Relaxed structures from a DFT study of the aqueous oxidation of the Si-Si bond of Si(SiH3)(NH2)(OH)-SiH3 (a cluster model of silicon with nitrogen) by HO2⁻; 3 further explicit waters, multistep oxidation

They can include metastable forms and fragments. Learned potentials proposed many of the starting structures.

The reactants' complex (16 H, 1 N, 6 O and 3 Si atoms, charge -1, singlet), relaxed in B3LYP-D4 in a continuum of water:
26
pbc="F F F"
N 1.635 0.298 0.801
Si 0.225 -0.726 0.478
O -0.578 -0.197 -0.814
Si 0.924 -2.963 0.147
Si -1.067 -0.631 2.457
O -0.124 3.191 1.035
O 1.074 2.914 0.278
O 0.718 1.645 -2.339
O -1.094 -1.831 -2.831
O -2.029 1.944 -0.381
H -0.847 2.777 0.479
H 2.416 0.162 0.153
H 1.289 1.952 0.53
H -0.221 -3.898 -0.043
H 1.8 -3.091 -1.054
H 1.707 -3.47 1.312
H -0.324 -1.163 3.636
H -1.502 0.754 2.796
H -2.299 -1.458 2.309
H -1.516 1.098 -0.586
H 0.262 0.913 -1.847
H 0.861 2.302 -1.633
H 2.014 0.224 1.748
H -0.89 -1.215 -2.068
H -2.173 2.367 -1.241
H -0.261 -1.897 -3.32

The products' complex (16 H, 1 N, 6 O and 3 Si atoms, charge -1, singlet), relaxed in B3LYP-D4 in a continuum of water:
26
pbc="F F F"
N -0.169 -1.645 0.338
Si 0.309 -0.003 0.718
O 0.835 0.727 -0.6
Si 1.891 0.097 2.456
Si -2.697 0.789 1.331
O -1.062 0.674 1.365
O -1.167 1.038 -2.418
O 1.907 -0.848 -2.484
O 2.942 2.325 -0.455
O -2.077 -1.563 -1.728
H -0.577 -2.18 1.107
H -1.431 -1.618 -0.968
H -0.414 1.003 -1.771
H 3.21 -0.453 2.028
H 1.462 -0.694 3.647
H 2.134 1.49 2.929
H -3.145 1.417 2.598
H -3.317 -0.554 1.211
H -3.143 1.627 0.191
H -1.603 0.171 -2.281
H 1.5 -0.267 -1.782
H 1.153 -1.162 -3.004
H 0.557 -2.22 -0.093
H 3.707 1.736 -0.517
H -2.952 -1.602 -1.314
H 2.147 1.715 -0.504

An intermediate (16 H, 1 N, 6 O and 3 Si atoms, charge -1, singlet), relaxed in B3LYP-D4 in a continuum of water:
26
pbc="F F F"
N 0.209 0.693 -1.288
Si -0.776 -0.138 -0.076
O -1.318 1.476 0.53
Si -2.962 -0.818 -0.665
Si 0.029 -0.71 2.095
O -0.009 -1.771 -0.531
O -0.18 -2.127 -1.948
O 0.824 3.097 1.215
O 2.751 -1.601 -0.223
O 2.632 1.281 -0.161
H -0.158 1.593 -1.596
H 0.446 0.137 -2.108
H -1.941 1.433 1.27
H -3.125 -2.259 -1.02
H -3.921 -0.562 0.454
H -3.494 -0.039 -1.825
H 1.215 0.114 2.469
H 0.406 -2.129 2.355
H -1.024 -0.375 3.102
H -0.782 -2.889 -1.888
H 0.031 2.55 0.992
H 1.564 2.584 0.833
H 2.867 -0.63 -0.175
H 1.78 -1.71 -0.356
H 3.184 1.713 -0.83
H 1.753 1.088 -0.625
